Relaxed structures: Pnma TiSi(210) on P42/mnm MoO2(001)

1 cell of TiSi(210) on 2 of MoO2(001), with [001] along [100]; the film is strained by +0.9% and −1.5% in the plane and +0.4% along its normal. The learned potential PET-MAD placed the film on the substrate, for up to three pairs of terminations. DFT then relaxed up to 6 Å on each side of the interface, with the rest of the substrate held and the rest of the film rigid, and the same atoms of each slab alone.

The interface (18 Mo, 36 O, 20 Si and 20 Ti atoms), relaxed in r2SCAN+rVV10:
94
Lattice="4.912 0 0 0 9.8239 0 0 0 38.4" pbc="T T F"
O 3.607 3.607 7.65
O 3.607 8.519 7.65
O 1.306 1.305 7.657
O 1.306 6.217 7.657
Mo 4.91 4.91 7.902
Mo 4.91 9.822 7.902
Mo 2.455 2.452 9.01
Mo 2.455 7.364 9.01
O 3.824 1.087 9.057
O 1.086 3.823 9.053
O 3.824 5.999 9.057
O 1.086 8.735 9.053
O 1.378 1.375 10.339
O 3.535 3.534 10.338
Mo 0 4.91 10.346
O 1.378 6.287 10.339
O 3.535 8.447 10.338
Mo 0 9.822 10.346
Mo 2.457 2.454 11.573
Mo 2.457 7.365 11.573
O 3.851 1.058 11.753
O 1.057 3.852 11.751
O 3.851 5.97 11.753
O 1.057 8.764 11.751
Mo 0 0 13.16
O 1.382 1.382 13.16
O 3.53 3.53 13.16
Mo 0 4.912 13.16
O 1.382 6.294 13.16
O 3.53 8.442 13.16
O 3.808 1.08 14.466
O 1.089 3.816 14.458
O 3.823 6 14.458
Mo 2.462 7.372 14.543
O 1.087 8.745 14.47
Mo 2.447 2.457 14.583
Mo 4.893 -0.001 15.702
Mo 4.902 4.897 15.711
O 1.338 1.37 15.843
O 1.362 6.269 15.794
O 3.558 8.445 15.85
O 3.547 3.537 15.853
Mo 2.443 7.295 17.03
Mo 2.434 2.443 17.113
O 1.03 3.885 17.138
O 3.86 5.976 17.124
O 3.797 0.967 17.206
O 1.052 8.762 17.211
O 1.451 6.273 18.425
O 1.347 1.473 18.464
O 3.526 3.433 18.576
Mo 4.889 4.893 18.648
Mo 0.046 9.78 18.608
O 3.331 8.194 18.858
Si 2.147 8.785 19.986
Ti 2.252 6.127 20.148
Si 1.3 3.768 20.333
Ti 1.255 1.278 20.387
Ti 3.716 3.214 20.574
Ti 4.74 8.088 20.768
Si 3.744 0.645 20.851
Si 4.684 5.518 21.014
Si 2.373 1.663 22.61
Si 1.268 6.571 22.554
Ti 2.407 8.882 22.617
Ti 1.214 4.012 22.808
Ti 4.888 1.076 23.23
Si 3.746 3.415 23.347
Ti 3.649 6.001 23.271
Si 4.783 8.326 23.351
Si 2.347 4.366 25.041
Si 1.32 9.286 24.982
Ti 2.413 1.794 25.148
Ti 1.236 6.708 25.149
Ti 4.872 3.775 25.661
Ti 3.691 8.686 25.661
Si 4.793 1.201 25.799
Si 3.77 6.113 25.8
Si 1.338 2.132 27.415
Si 2.312 7.045 27.413
Ti 2.436 4.478 27.588
Ti 1.211 9.389 27.588
Ti 3.704 1.534 28.118
Ti 4.858 6.447 28.119
Si 4.847 3.873 28.2
Si 3.715 8.785 28.199
Ti 1.244 2.206 29.917
Ti 2.408 7.118 29.915
Si 2.392 9.712 30.047
Si 1.257 4.801 30.051
Ti 3.664 4.169 30.363
Ti 4.896 9.08 30.363
Si 3.783 1.654 30.789
Si 4.78 6.564 30.792

The strained slab of Pnma TiSi(210) alone (20 Si and 20 Ti atoms), relaxed in r2SCAN+rVV10:
40
Lattice="4.912 0 0 0 9.8239 0 0 0 24" pbc="T T F"
Si 1.263 3.814 6.625
Si 2.223 8.726 6.625
Ti 1.121 1.296 7.022
Ti 2.366 6.208 7.022
Si 3.634 0.667 7.324
Si 4.765 5.58 7.324
Ti 3.622 3.256 7.481
Ti 4.776 8.168 7.481
Si 2.317 1.61 9.181
Si 1.17 6.522 9.181
Ti 1.158 3.942 9.294
Ti 2.329 8.854 9.293
Ti 4.818 1.01 9.797
Ti 3.581 5.922 9.797
Si 3.704 3.349 9.992
Si 4.695 8.261 9.992
Si 2.253 4.306 11.602
Si 1.234 9.218 11.602
Ti 2.332 1.723 11.742
Ti 1.155 6.637 11.742
Ti 4.79 3.704 12.254
Ti 3.609 8.615 12.254
Si 4.712 1.13 12.393
Si 3.689 6.042 12.393
Si 1.256 2.062 14.008
Si 2.23 6.974 14.007
Ti 2.354 4.407 14.181
Ti 1.13 9.319 14.181
Ti 3.622 1.463 14.711
Ti 4.776 6.376 14.712
Si 4.765 3.802 14.793
Si 3.634 8.714 14.792
Ti 1.162 2.135 16.51
Ti 2.327 7.047 16.509
Si 1.176 4.73 16.644
Si 2.31 9.641 16.641
Ti 3.583 4.098 16.957
Ti 4.814 9.009 16.956
Si 3.702 1.583 17.382
Si 4.698 6.493 17.385
